Relaxed structures: I4/mcm TlInSe2(211) on R-3m RbPrSe2(10-11)

2 cells of TlInSe2(211) on 4 of RbPrSe2(10-11), with [01-1] along [2-31-1]; the film is strained by +4.5% and −4.0% in the plane and −0.2% along its normal. The learned potential PET-MAD placed the film on the substrate, for up to three pairs of terminations. DFT then relaxed up to 6 Å on each side of the interface, with the rest of the substrate held and the rest of the film rigid, and the same atoms of each slab alone.

The interface (28 In, 20 Pr, 20 Rb, 96 Se and 28 Tl atoms), relaxed in r2SCAN+rVV10:
192
Lattice="-6.5667 -8.0227 0 10.9445 -8.0227 0 0 0 56" pbc="T T F"
Rb -0.034 -10.836 7.407
Rb -2.223 -2.813 7.407
Se 2.15 -8.507 8.326
Se -2.15 -8.441 8.287
Se 6.606 -8.441 8.287
Se -0.039 -0.484 8.326
Pr -4.394 -7.002 9.414
Pr 4.362 -7.002 9.414
Pr 0.017 -6.913 9.46
Pr 8.772 -6.913 9.46
Se 4.404 -13.073 10.319
Se -2.214 -4.981 10.261
Se 2.215 -5.05 10.319
Se 6.541 -4.981 10.261
Rb -2.228 -10.504 11.103
Rb 2.233 -10.521 11.119
Rb 6.528 -10.504 11.103
Rb 0.044 -2.498 11.119
Se -4.367 -7.984 12.156
Se -0.009 -7.987 12.164
Se 4.389 -7.984 12.156
Se 8.746 -7.987 12.164
Pr 4.378 -14.124 13.106
Pr -2.189 -6.102 13.106
Pr 2.189 -6.102 13.106
Pr 6.567 -6.102 13.106
Se 2.189 -12.323 14.099
Se 6.567 -12.323 14.099
Se 0 -4.3 14.099
Se 4.378 -4.3 14.099
Rb 0 -9.814 14.978
Rb 4.378 -9.814 14.978
Rb 8.756 -9.814 14.978
Rb 2.189 -1.792 14.978
Se 4.378 -15.329 15.858
Se -2.189 -7.306 15.858
Se 2.189 -7.306 15.858
Se 6.567 -7.306 15.858
Pr 2.189 -13.527 16.85
Pr -4.378 -5.504 16.85
Pr 0 -5.504 16.85
Pr 4.378 -5.504 16.85
Se 0 -11.726 17.843
Se 4.378 -11.726 17.843
Se -2.189 -3.703 17.843
Se 2.189 -3.703 17.843
Rb -2.189 -9.217 18.722
Rb 2.189 -9.217 18.722
Rb 6.567 -9.217 18.722
Rb 0 -1.194 18.722
Se -4.378 -6.709 19.602
Se 0 -6.709 19.602
Se 4.378 -6.709 19.602
Se 8.756 -6.709 19.602
Pr 4.355 -12.936 20.586
Pr -2.186 -4.936 20.579
Pr 2.216 -4.921 20.62
Pr 6.555 -4.899 20.651
Se 6.558 -11.057 21.458
Se 0.006 -3.098 21.547
Se -2.187 -11.157 21.633
Se 2.191 -11.114 21.629
Rb 8.813 -8.51 22.424
Rb -0.081 -8.525 22.507
Rb 4.363 -8.538 22.512
Rb -4.315 -8.649 22.593
Se 4.415 -14.033 23.395
Se 2.156 -6.127 23.36
Se 6.644 -6.061 23.418
Se -2.298 -6.033 23.371
Pr 6.578 -12.037 24.124
Pr -0.06 -4.232 24.213
Pr 2.276 -12.182 24.38
Pr 4.317 -4.362 24.45
Se 8.794 -10.408 25.083
Se 0.009 -10.392 25.167
Se 4.419 -10.452 25.275
Se 2.105 -2.781 25.368
Rb -5.694 -7.895 26.099
Rb 6.711 -7.818 26.306
Tl 2.153 -8.295 26.57
Se 4.707 -5.085 27.432
In -1.129 -10.63 27.509
Se 2.182 -13.019 27.82
Tl 7.833 -11.063 27.887
Se -3.014 -8.841 27.901
Se -0.875 -5.171 28.397
Tl 2.093 -3.768 28.539
Se 4.457 -9.069 28.57
Se -0.71 -1.254 28.685
Se 5.826 -13.456 29.028
In 3.634 -14.831 29.054
In 4.025 -11.548 29.114
Se 0.557 -9.481 29.159
In -1.29 -7.605 29.339
Tl 7.134 -8.085 29.894
Tl 0.409 -12.504 30.625
Tl -4.723 -8.9 30.73
In -1.463 -4.523 30.87
In 3.618 -8.576 31.012
Se 1.865 -6.671 31.14
Se 7.459 -10.835 31.295
Se 3.276 -11.103 31.635
Se -2.401 -11.018 31.671
Se 9.663 -7.094 31.741
Se -2.061 -6.917 31.753
Se 0.27 -3.266 32.346
Se 5.497 -7.305 32.392
Tl 5.97 -13.571 32.47
In 3.647 -5.414 32.545
Tl 0.354 -9.448 32.6
In 9.3 -9.576 32.654
In 2.359 -14.347 34.122
In -3.113 -10.336 34.122
Tl 5.681 -10.323 34.123
Tl 0.209 -6.312 34.123
Se 0.468 -12.527 34.363
Se -5.004 -8.516 34.363
Se 2.708 -8.782 34.873
Se -2.764 -4.77 34.873
Se 8.491 -8.766 35.006
Se 3.018 -4.754 35.006
Se 4.158 -13.042 35.514
Se -1.314 -9.03 35.514
In 2.267 -11.221 35.757
In -3.205 -7.21 35.757
Tl 5.514 -7.2 35.763
Tl 0.042 -3.189 35.763
In 7.489 -12.072 37.309
In 2.016 -8.061 37.309
Tl 10.81 -8.049 37.31
Tl 5.338 -4.037 37.31
Se 5.598 -10.252 37.551
Se 0.125 -6.241 37.551
Se 7.837 -6.507 38.061
Se 2.365 -2.496 38.061
Se 1.581 -10.502 38.193
Se -3.892 -6.491 38.193
Se 3.815 -6.756 38.702
Se -1.657 -2.745 38.702
Tl 4.077 -12.948 38.95
Tl -1.395 -8.937 38.95
In 7.397 -8.947 38.944
In 1.924 -4.935 38.944
Tl 3.901 -9.785 40.498
Tl -1.572 -5.774 40.498
In 7.146 -5.786 40.497
In 1.673 -1.775 40.497
Se 10.727 -7.978 40.738
Se 5.255 -3.966 40.738
Se 6.4 -12.255 41.248
Se 0.927 -8.244 41.248
Se 6.71 -8.228 41.381
Se 1.238 -4.216 41.381
Se 2.377 -12.504 41.889
Se -3.095 -8.493 41.889
In 0.487 -10.683 42.131
In -4.985 -6.672 42.131
Tl 3.734 -6.662 42.137
Tl -1.738 -2.651 42.137
In 5.708 -11.534 43.684
In 0.236 -7.523 43.684
Tl 9.03 -7.511 43.685
Tl 3.558 -3.499 43.685
Se 3.814 -9.732 43.898
Se -1.658 -5.72 43.898
Se 6.088 -6.015 44.444
Se 0.615 -2.003 44.444
Se 5.278 -13.982 44.56
Se -0.194 -9.971 44.56
Se 7.512 -10.255 45.081
Se 2.04 -6.244 45.081
In 5.617 -8.435 45.277
In 0.145 -4.424 45.277
Tl 2.297 -12.331 45.394
Tl -3.175 -8.319 45.394
Tl 2.183 -9.135 46.803
Tl -3.29 -5.123 46.803
In 5.427 -5.402 46.923
In -0.045 -1.39 46.923
Se 8.975 -7.611 47.036
Se 3.502 -3.6 47.036
In 4.439 -14.188 47.697
Se 4.634 -11.725 47.73
In -1.033 -10.177 47.697
Se 4.928 -7.831 47.749
Se -0.839 -7.714 47.73
Se -0.544 -3.819 47.749
Se 0.646 -12.046 48.215
Se -4.826 -8.035 48.215
Tl 7.132 -9.938 48.534
Tl 1.66 -5.926 48.534

The strained slab of I4/mcm TlInSe2(211) alone (28 In, 56 Se and 28 Tl atoms), relaxed in r2SCAN+rVV10:
112
Lattice="-6.5667 -8.0227 0 10.9445 -8.0227 0 0 0 34.56" pbc="T T F"
Tl 7.725 -10.95 6.939
Tl 2.265 -6.909 6.956
Se 2.194 -12.966 7.191
Se -3.281 -8.944 7.196
Se 4.445 -9.141 7.642
Se -1.029 -5.127 7.642
In 3.867 -14.829 7.736
In -1.611 -10.812 7.741
Se 4.796 -5.252 7.681
Se -0.693 -1.246 7.683
Se 5.903 -13.374 8.345
Se 0.431 -9.362 8.341
In 3.977 -11.573 8.48
In -1.488 -7.56 8.482
Tl 1.642 -3.679 8.546
Tl 7.136 -7.726 8.553
Tl 0.563 -12.623 10.024
Tl -4.901 -8.594 10.039
In 3.776 -8.534 10.114
In -1.7 -4.52 10.114
Se 7.358 -10.72 10.307
Se 1.888 -6.71 10.304
Se 3.021 -15.012 10.815
Se -2.455 -10.999 10.813
Se 3.323 -10.957 10.959
Se -2.146 -6.944 10.96
Se 5.59 -7.231 11.482
Se 0.118 -3.22 11.479
Tl 5.844 -13.458 11.68
Tl 0.376 -9.457 11.673
In 9.173 -9.43 11.688
In 3.7 -5.418 11.686
In 2.347 -14.317 13.255
In -3.126 -10.306 13.255
Tl 5.668 -10.294 13.256
Tl 0.196 -6.282 13.256
Se 0.456 -12.497 13.497
Se -5.017 -8.486 13.497
Se 2.695 -8.752 14.007
Se -2.777 -4.741 14.007
Se 8.478 -8.736 14.139
Se 3.005 -4.725 14.139
Se 4.145 -13.012 14.648
Se -1.327 -9.001 14.648
In 2.254 -11.191 14.89
In -3.218 -7.18 14.89
Tl 5.501 -7.171 14.896
Tl 0.029 -3.159 14.896
In 7.476 -12.043 16.443
In 2.003 -8.031 16.443
Tl 10.798 -8.019 16.444
Tl 5.325 -4.008 16.444
Se 5.585 -10.223 16.684
Se 0.112 -6.211 16.684
Se 7.824 -6.477 17.194
Se 2.352 -2.466 17.194
Se 1.568 -10.473 17.327
Se -3.904 -6.461 17.327
Se 3.802 -6.726 17.835
Se -1.67 -2.715 17.835
Tl 4.064 -12.919 18.083
Tl -1.408 -8.907 18.083
In 7.384 -8.917 18.077
In 1.911 -4.905 18.077
Tl 3.888 -9.756 19.631
In 7.133 -5.757 19.63
Tl -1.584 -5.744 19.631
In 1.66 -1.745 19.63
Se 10.714 -7.948 19.872
Se 5.242 -3.937 19.872
Se 6.387 -12.226 20.381
Se 0.914 -8.214 20.381
Se 6.697 -8.198 20.514
Se 1.225 -4.187 20.514
Se 2.365 -12.474 21.022
Se -3.108 -8.463 21.022
In 0.474 -10.653 21.265
In -4.998 -6.642 21.265
Tl 3.721 -6.633 21.271
Tl -1.751 -2.621 21.271
In 5.695 -11.505 22.817
In 0.223 -7.493 22.817
Tl 9.017 -7.481 22.819
Tl 3.545 -3.47 22.819
Se 3.802 -9.702 23.031
Se -1.671 -5.691 23.031
Se 6.075 -5.985 23.577
Se 0.603 -1.974 23.577
Se 5.265 -13.952 23.694
Se -0.207 -9.941 23.694
Se 7.499 -10.226 24.214
Se 2.027 -6.214 24.214
In 5.605 -8.405 24.41
In 0.132 -4.394 24.41
Tl 2.284 -12.301 24.527
Tl -3.188 -8.29 24.527
Tl 2.17 -9.105 25.937
Tl -3.303 -5.094 25.937
In 5.414 -5.372 26.056
In -0.058 -1.361 26.056
Se 8.962 -7.581 26.169
Se 3.49 -3.57 26.169
In 4.426 -14.158 26.83
In -1.046 -10.147 26.83
Se 4.621 -11.696 26.864
Se 4.915 -7.801 26.882
Se -0.852 -7.684 26.864
Se -0.557 -3.79 26.882
Se 0.634 -12.016 27.349
Se -4.839 -8.005 27.349
Tl 7.119 -9.908 27.667
Tl 1.647 -5.896 27.667
